Relaxed structures: P-3m1 AgScSe2(10-10) on P21/m PbTi3O7(001)

1 cell of AgScSe2(10-10) on 1 of PbTi3O7(001), with [1-210] along [010]; the film is strained by −0.1% and −2.0% in the plane and +1.1% along its normal. The learned potential PET-MAD placed the film on the substrate, for up to three pairs of terminations. DFT then relaxed up to 6 Å on each side of the interface, with the rest of the substrate held and the rest of the film rigid, and the same atoms of each slab alone.

The interface (7 Ag, 28 O, 4 Pb, 7 Sc, 14 Se and 12 Ti atoms), relaxed in r2SCAN+rVV10:
72
Lattice="3.8079 0 0 0 6.5848 0 0 0 57.6" pbc="T T F"
O 0.955 0.889 6.736
O 0.955 3.872 7.215
Ti 0.956 5.826 7.463
O 2.858 5.766 7.756
Ti 0.956 2.302 8.013
O 2.858 1.983 8.595
O 0.954 6.561 9.222
Ti 2.859 6.417 9.631
O 0.954 2.863 10.013
O 2.86 4.82 10.345
Ti 2.854 2.895 10.478
O 2.855 0.94 11.142
O 2.856 3.151 12.302
Pb 0.952 4.875 12.552
Ti 2.856 1.275 13.083
O 0.952 1.482 13.371
O 2.856 6.071 13.572
O 0.952 4.048 14.74
O 2.856 2.053 14.942
Ti 0.952 2.26 15.229
Pb 2.856 5.244 15.76
O 0.952 0.384 16.01
O 0.952 2.64 17.184
Ti 0.952 0.667 17.808
O 0.952 5.335 18.097
O 2.856 0.746 18.212
Ti 0.952 3.701 18.777
O 2.856 3.442 19.238
O 0.952 1.618 19.687
Ti 2.856 1.359 20.148
O 0.952 4.314 20.713
O 2.856 6.31 20.828
Ti 2.856 4.393 21.117
O 2.856 2.424 21.729
O 2.856 4.655 22.916
Pb 0.95 6.323 23.278
Ti 2.854 2.783 23.683
O 0.952 3.011 24.04
O 2.856 1.001 24.157
O 2.855 3.507 25.495
O 0.948 5.649 25.598
Ti 0.956 3.796 25.853
Pb 2.859 0.54 26.5
O 0.945 2.457 27.189
Se 2.841 4.826 28.353
Sc 0.941 3.087 29.081
Ag 0.941 6.289 29.758
Se 2.845 1.554 30.27
Se 0.939 4.388 31.657
Sc 2.843 2.852 32.699
Ag 2.841 6.161 32.698
Se 0.938 1.277 33.833
Se 2.844 4.318 34.945
Sc 0.939 2.797 36.09
Ag 0.941 6.089 36.089
Se 2.842 1.277 37.236
Se 0.94 4.318 38.348
Sc 2.843 2.797 39.493
Ag 2.845 6.089 39.492
Se 0.938 1.277 40.639
Se 2.844 4.318 41.751
Sc 0.939 2.797 42.896
Ag 0.941 6.089 42.895
Se 2.842 1.277 44.042
Se 0.94 4.318 45.154
Sc 2.843 2.788 46.295
Ag 2.843 5.987 46.311
Se 0.939 1.179 47.314
Se 2.844 4.185 48.68
Sc 0.94 2.433 49.611
Ag 0.943 6.03 49.576
Se 2.845 1.103 50.839

The strained slab of P-3m1 AgScSe2(10-10) alone (7 Ag, 7 Sc and 14 Se atoms), relaxed in r2SCAN+rVV10:
28
Lattice="3.8079 0 0 0 6.5848 0 0 0 35.84" pbc="T T F"
Se 2.842 4.479 6.616
Sc 0.939 3.149 7.823
Ag 0.939 6.175 7.78
Se 2.843 1.391 8.741
Se 0.939 4.417 10.106
Ag 2.842 6.203 11.046
Sc 2.842 2.811 11.132
Se 0.938 1.269 12.26
Se 2.844 4.31 13.371
Sc 0.939 2.789 14.516
Ag 0.94 6.081 14.515
Se 2.842 1.269 15.663
Se 0.94 4.31 16.775
Sc 2.843 2.789 17.919
Ag 2.844 6.081 17.919
Se 0.938 1.269 19.066
Se 2.844 4.31 20.178
Sc 0.939 2.789 21.323
Ag 0.94 6.081 21.322
Se 2.842 1.269 22.469
Se 0.94 4.31 23.581
Sc 2.843 2.781 24.721
Ag 2.843 5.98 24.737
Se 0.939 1.172 25.741
Se 2.844 4.178 27.106
Sc 0.94 2.425 28.038
Ag 0.943 6.022 28.003
Se 2.845 1.095 29.265

The interface (7 Ag, 28 O, 4 Pb, 7 Sc, 14 Se and 12 Ti atoms), relaxed in r2SCAN+rVV10:
72
Lattice="3.8079 0 0 0 6.5848 0 0 0 57.6" pbc="T T F"
O 2.854 1.172 6.681
Pb 0.947 2.668 6.933
O 2.854 4.562 7.84
Ti 2.851 6.394 7.887
O 0.948 6.572 8.177
O 0.948 2.515 9.245
O 2.852 0.556 9.703
Ti 0.949 0.778 9.97
Pb 2.853 3.824 10.091
O 0.948 5.472 10.693
O 0.949 1.133 11.865
Ti 0.952 5.727 12.486
O 0.952 3.81 12.774
O 2.856 5.806 12.889
Ti 0.952 2.176 13.454
O 2.856 1.917 13.915
O 0.952 0.093 14.364
Ti 2.856 6.419 14.825
O 0.952 2.789 15.39
O 2.856 4.785 15.505
Ti 2.856 2.868 15.794
O 2.856 0.895 16.418
O 2.856 3.151 17.592
Pb 0.952 4.875 17.842
Ti 2.856 1.275 18.373
O 0.952 1.482 18.66
O 2.856 6.071 18.862
O 0.952 4.048 20.03
O 2.856 2.053 20.232
Ti 0.952 2.26 20.519
Pb 2.856 5.244 21.05
O 0.952 0.384 21.3
O 0.94 2.607 22.466
Ti 0.961 0.672 23.107
O 0.948 5.325 23.291
O 2.866 0.734 23.578
Ti 0.926 3.721 24.016
O 2.822 3.479 24.529
O 0.967 1.619 25.011
Ti 2.884 1.37 25.52
O 0.911 4.391 25.822
Ti 2.722 4.464 26.325
O 2.885 6.343 26.261
O 3.007 2.569 27.05
Se 1.46 4.72 28.591
Sc 3.285 2.856 29.054
Ag 3.309 6.19 29.944
Se 1.399 1.416 30.321
Se 3.362 4.161 31.695
Ag 1.472 5.948 32.722
Sc 1.458 2.65 32.764
Se 3.365 1.068 33.89
Se 1.462 4.109 35.001
Sc 3.365 2.588 36.146
Ag 3.367 5.88 36.145
Se 1.461 1.068 37.293
Se 3.366 4.109 38.404
Sc 1.461 2.588 39.549
Ag 1.463 5.88 39.548
Se 3.365 1.068 40.696
Se 1.462 4.109 41.808
Sc 3.365 2.588 42.953
Ag 3.367 5.88 42.952
Se 1.461 1.068 44.099
Se 3.366 4.109 45.211
Sc 1.461 2.579 46.351
Ag 1.461 5.778 46.367
Se 3.365 0.971 47.371
Se 1.463 3.976 48.736
Ag 3.369 5.821 49.633
Sc 3.366 2.224 49.667
Se 1.463 0.894 50.895
